Relaxed structures: Fm-3m Al(100) on C2/m TiO(20-1)

10 cells of Al(100) on 3 of TiO(20-1), with [021] along [132]; the film is strained by −0.3% and −1.5% in the plane and +1.1% along its normal. The learned potential PET-MAD placed the film on the substrate, for up to three pairs of terminations. DFT then relaxed up to 6 Å on each side of the interface, with the rest of the substrate held and the rest of the film rigid, and the same atoms of each slab alone.

The interface (Al60O45Ti45), relaxed in r2SCAN+rVV10:
150
Lattice="6.1924 6.2722 0 -6.1924 6.2722 0 0 0 36" pbc="T T F"
O -0.006 0.028 6.525
O -2.07 6.3 6.525
O 2.058 6.3 6.525
O -4.132 8.132 6.536
O -0.004 8.132 6.536
O 4.125 8.132 6.536
O -0.009 4.126 6.555
Ti -4.133 6.035 6.63
Ti -0.005 6.035 6.63
Ti 4.124 6.035 6.63
O -2.073 10.398 6.555
O 2.055 10.398 6.555
Ti -0.006 2.164 6.666
Ti -2.07 8.437 6.666
Ti 2.058 8.437 6.666
Ti -0.002 4.051 8.598
O -4.131 6.194 8.6
Ti -2.068 6.241 8.611
O -0.003 6.194 8.6
Ti 2.061 6.241 8.611
O 4.125 6.194 8.6
Ti -4.133 8.326 8.594
Ti -0.004 8.326 8.594
Ti 4.124 8.326 8.594
Ti -2.067 10.323 8.598
Ti 2.062 10.323 8.598
Ti -0.004 12.513 8.611
O -2.067 4.139 8.685
O 2.061 4.139 8.685
O -0.003 10.411 8.685
Ti -0.003 1.941 10.561
Ti -2.067 8.213 10.561
Ti 2.061 8.213 10.561
O 0 4.072 10.682
O -2.071 6.206 10.684
O 2.058 6.206 10.684
O -4.131 8.341 10.675
O -0.003 8.341 10.675
O 4.125 8.341 10.675
O -2.064 10.344 10.682
O 2.064 10.344 10.682
O -0.007 12.478 10.684
Ti -2.064 4.197 10.792
Ti 2.064 4.197 10.792
Ti 0 10.469 10.792
O -0.002 2.023 12.67
Ti -2.066 2.092 12.741
Ti 2.061 2.091 12.741
Ti 0.001 4.132 12.722
Ti -2.069 6.172 12.694
Ti 2.064 6.173 12.691
O -2.068 8.293 12.665
O 2.064 8.293 12.663
Ti -0.002 8.354 12.727
Ti -2.066 10.411 12.724
Ti 2.061 10.41 12.724
Ti -0.001 12.451 12.716
O -4.126 6.245 12.788
O -0.002 6.237 12.774
O 4.122 6.246 12.786
Ti -2.078 4.039 14.612
Ti 2.065 4.044 14.621
Ti 0.007 10.313 14.594
O 2.046 2.08 14.803
O -4.133 4.275 14.814
O -0.005 4.281 14.793
O 4.133 4.269 14.804
O -2.076 6.147 14.76
O 2.073 6.156 14.751
O 0.002 8.345 14.763
O 4.135 8.35 14.804
O -0.002 12.43 14.848
Ti -4.16 6.399 14.899
Ti -0.005 6.395 14.892
Ti 4.162 6.404 14.894
O 0.004 10.431 16.634
O -2.071 4.216 16.666
O 2.063 4.235 16.672
O -2.055 8.328 16.729
O -0.008 2.117 16.781
Ti 2.12 6.301 16.8
Ti -2.126 6.381 16.808
O 2.047 8.329 16.763
Ti 0.04 8.367 16.842
Ti -2.098 2.131 16.933
Ti 2.048 2.192 16.916
Ti -0.043 4.163 16.894
Ti -2.05 10.34 16.904
Ti 0.007 0.027 16.981
Ti 2.085 10.387 16.978
Al 4.217 6.013 18.885
Al -4.173 6.529 18.9
Al -0.348 1.944 19.178
Al 0.445 10.579 19.273
Al -1.722 5.569 19.447
Al -3.064 9.399 19.449
Al -3.046 3.111 19.461
Al 0.703 4.408 19.51
Al 1.779 6.924 19.501
Al -0.638 8.101 19.511
Al -6.164 6.258 21.214
Al -3.722 5.026 21.321
Al -2.509 7.475 21.338
Al 3.793 7.477 21.327
Al 1.257 2.447 21.37
Al -1.215 3.71 21.396
Al 2.564 5.021 21.358
Al 0.02 6.247 21.45
Al 1.273 8.792 21.402
Al -1.201 10.049 21.381
Al -0.58 1.844 23.39
Al -3.068 3.115 23.395
Al 0.683 4.366 23.384
Al -1.843 5.604 23.383
Al 4.383 5.644 23.378
Al -4.326 6.853 23.376
Al 1.902 6.894 23.389
Al -0.62 8.135 23.383
Al -3.067 9.379 23.396
Al 0.636 10.661 23.393
Al 1.267 2.486 25.367
Al -1.209 3.74 25.367
Al -3.687 4.995 25.367
Al 2.506 4.995 25.367
Al -6.163 6.249 25.367
Al 0.029 6.249 25.367
Al -2.448 7.503 25.367
Al 3.744 7.503 25.367
Al 1.267 8.758 25.367
Al -1.209 10.012 25.367
Al -0.591 1.86 27.396
Al -3.068 3.114 27.396
Al 0.648 4.368 27.396
Al -1.829 5.623 27.396
Al 4.363 5.623 27.396
Al -4.306 6.877 27.396
Al 1.886 6.877 27.396
Al -0.591 8.132 27.396
Al -3.068 9.386 27.396
Al 0.648 10.64 27.396
Al 1.268 2.485 29.44
Al -1.209 3.739 29.44
Al -3.686 4.994 29.44
Al 2.506 4.994 29.44
Al -6.163 6.248 29.44
Al 0.03 6.248 29.44
Al -2.447 7.503 29.44
Al 3.745 7.503 29.44
Al 1.268 8.757 29.44
Al -1.209 10.012 29.44

The strained slab of Fm-3m Al(100) alone (Al60), relaxed in r2SCAN+rVV10:
60
Lattice="6.1924 6.2722 0 -6.1924 6.2722 0 0 0 24" pbc="T T F"
Al -0.589 1.84 7.043
Al 0.649 4.349 7.043
Al -1.827 5.603 7.043
Al 4.365 5.603 7.043
Al -4.304 6.858 7.043
Al 1.888 6.858 7.043
Al -0.589 8.112 7.043
Al -3.066 9.367 7.043
Al 3.127 9.367 7.043
Al 0.649 10.621 7.043
Al 1.269 2.467 9.024
Al -1.208 3.722 9.024
Al -3.685 4.976 9.024
Al 2.507 4.976 9.024
Al 0.03 6.231 9.024
Al -2.447 7.485 9.024
Al 3.746 7.485 9.024
Al 1.269 8.739 9.024
Al -1.208 9.994 9.024
Al 0.03 12.503 9.024
Al -0.589 1.84 11.05
Al 0.649 4.349 11.05
Al -1.828 5.603 11.05
Al 4.365 5.603 11.05
Al -4.305 6.858 11.05
Al 1.888 6.858 11.05
Al -0.589 8.112 11.05
Al -3.066 9.367 11.05
Al 3.126 9.367 11.05
Al 0.649 10.621 11.05
Al 1.268 2.467 13.015
Al -1.209 3.722 13.015
Al -3.686 4.976 13.015
Al 2.507 4.976 13.015
Al 0.03 6.23 13.015
Al -2.447 7.485 13.015
Al 3.745 7.485 13.015
Al 1.268 8.739 13.015
Al -1.209 9.994 13.015
Al 0.03 12.502 13.015
Al -0.59 1.841 15.044
Al 0.649 4.35 15.044
Al -1.828 5.604 15.044
Al 4.364 5.604 15.044
Al -4.305 6.859 15.044
Al 1.887 6.859 15.044
Al -0.59 8.113 15.044
Al -3.067 9.367 15.044
Al 3.126 9.367 15.044
Al 0.649 10.622 15.044
Al 1.269 2.466 17.088
Al -1.208 3.721 17.088
Al -3.685 4.975 17.088
Al 2.507 4.975 17.088
Al 0.03 6.23 17.088
Al -2.447 7.484 17.088
Al 3.746 7.484 17.088
Al 1.269 8.738 17.088
Al -1.208 9.993 17.088
Al 0.03 12.502 17.088

The interface (Al60O45Ti45), relaxed in r2SCAN+rVV10:
150
Lattice="6.1924 6.2722 0 -6.1924 6.2722 0 0 0 38.4" pbc="T T F"
O -0.009 1.949 7.519
O -2.071 4.112 7.502
O 2.057 4.112 7.502
O -2.073 8.221 7.519
O 2.056 8.221 7.519
O -0.007 10.384 7.502
Ti -2.076 6.131 7.83
Ti 2.052 6.131 7.83
Ti -4.14 8.298 7.848
Ti -0.012 8.298 7.848
Ti 4.117 8.298 7.848
Ti -0.012 12.403 7.83
Ti -0.007 4.067 7.909
Ti -2.071 10.34 7.909
Ti 2.057 10.34 7.909
Ti -4.133 6.106 9.703
Ti -0.005 6.106 9.703
Ti 4.124 6.106 9.703
Ti 0 2.046 9.751
O -0.01 4.082 9.841
O -2.069 6.196 9.841
O 2.059 6.196 9.841
O -4.128 8.246 9.846
O 0 8.246 9.846
O 4.128 8.246 9.846
Ti -2.064 8.319 9.751
Ti 2.064 8.319 9.751
O -2.074 10.354 9.841
O 2.054 10.354 9.841
O -0.005 12.468 9.841
O -4.128 6.154 11.835
O 0.001 6.154 11.835
O 4.129 6.154 11.835
Ti 0.001 4.036 11.867
Ti -2.063 6.209 11.901
Ti 2.066 6.209 11.901
Ti -4.134 8.256 11.887
Ti -0.006 8.256 11.887
Ti 4.122 8.256 11.887
Ti -2.063 10.308 11.867
Ti 2.065 10.308 11.867
Ti 0.001 12.482 11.901
O -2.065 4.091 11.956
O 2.063 4.091 11.956
O -0.001 10.364 11.956
Ti -0.013 1.907 13.819
Ti -2.065 8.177 13.804
Ti 2.074 8.171 13.824
O -0.004 4.037 13.918
O -2.065 6.199 13.918
O 2.071 6.205 13.945
O 0.003 8.349 13.922
O -4.133 8.355 13.92
O -2.065 10.312 13.905
O 2.067 10.306 13.912
O -0.008 12.477 13.927
O 4.127 8.357 13.971
Ti -2.065 4.209 14.086
Ti 2.061 4.225 14.08
Ti 0.002 10.49 14.074
O -0.013 2.033 15.941
Ti -2.07 6.192 15.939
O -2.063 8.302 15.903
O 2.076 8.305 15.949
Ti 2.063 2.143 15.99
Ti -0.012 4.126 15.984
Ti 2.071 6.196 15.994
Ti 0.003 8.392 16.002
Ti -2.059 10.398 15.963
Ti 2.065 10.403 15.965
Ti 0.003 12.461 15.951
Ti -2.065 2.137 16.126
O 0.002 6.241 16.112
O -4.132 6.253 16.107
O 4.137 6.247 16.183
O 4.132 4.213 17.935
O -4.144 4.308 17.945
O 2.056 5.98 17.917
O -2.063 6.056 17.888
O 0.018 12.242 17.891
O 0.018 4.283 17.956
O -0.002 8.248 17.976
O -4.121 8.286 17.953
Ti 2.088 3.97 18.227
O 4.129 8.269 18.215
Ti 0.022 10.156 18.223
Ti -2.128 4.053 18.322
Ti -0.068 6.295 18.337
Ti -4.152 6.39 18.328
Ti 4.231 6.203 18.416
Al 4.126 8.275 20.208
Al 0.384 0.709 20.697
Al -0.801 4.495 20.749
Al -2.052 8.239 20.729
Al 1.672 9.526 20.74
Al -3.294 5.765 20.823
Al 2.895 5.767 20.779
Al -0.841 10.749 20.79
Al 1.686 3.239 20.88
Al 0.408 6.998 20.899
Al -0.265 2.581 22.674
Al -2.671 3.856 22.74
Al 2.351 7.654 22.704
Al 1.032 11.397 22.748
Al 3.537 3.864 22.779
Al 1.037 5.118 22.782
Al -1.448 6.375 22.789
Al 4.762 6.382 22.751
Al -3.921 7.63 22.764
Al -0.194 8.883 22.767
Al 0.418 0.726 24.791
Al 1.648 3.223 24.775
Al -0.808 4.49 24.786
Al -3.287 5.73 24.789
Al 2.894 5.751 24.791
Al 0.435 7.013 24.786
Al -2.052 8.249 24.78
Al 4.142 8.256 24.778
Al 1.666 9.512 24.78
Al -0.824 10.78 24.788
Al -0.196 2.61 26.764
Al -2.673 3.864 26.764
Al 3.52 3.864 26.764
Al 1.043 5.118 26.764
Al -1.434 6.373 26.764
Al 4.758 6.373 26.764
Al -3.911 7.627 26.764
Al 2.281 7.627 26.764
Al -0.196 8.882 26.764
Al 1.043 11.391 26.764
Al 0.423 0.729 28.793
Al 1.662 3.238 28.793
Al -0.815 4.492 28.793
Al -3.292 5.747 28.793
Al 2.9 5.747 28.793
Al 0.423 7.001 28.793
Al -2.054 8.255 28.793
Al 4.138 8.255 28.793
Al 1.661 9.51 28.793
Al -0.815 10.764 28.793
Al -0.195 2.609 30.837
Al -2.672 3.863 30.837
Al 3.52 3.863 30.837
Al 1.043 5.118 30.837
Al -1.434 6.372 30.837
Al 4.759 6.372 30.837
Al -3.911 7.627 30.837
Al 2.282 7.627 30.837
Al -0.195 8.881 30.837
Al 1.043 11.39 30.837
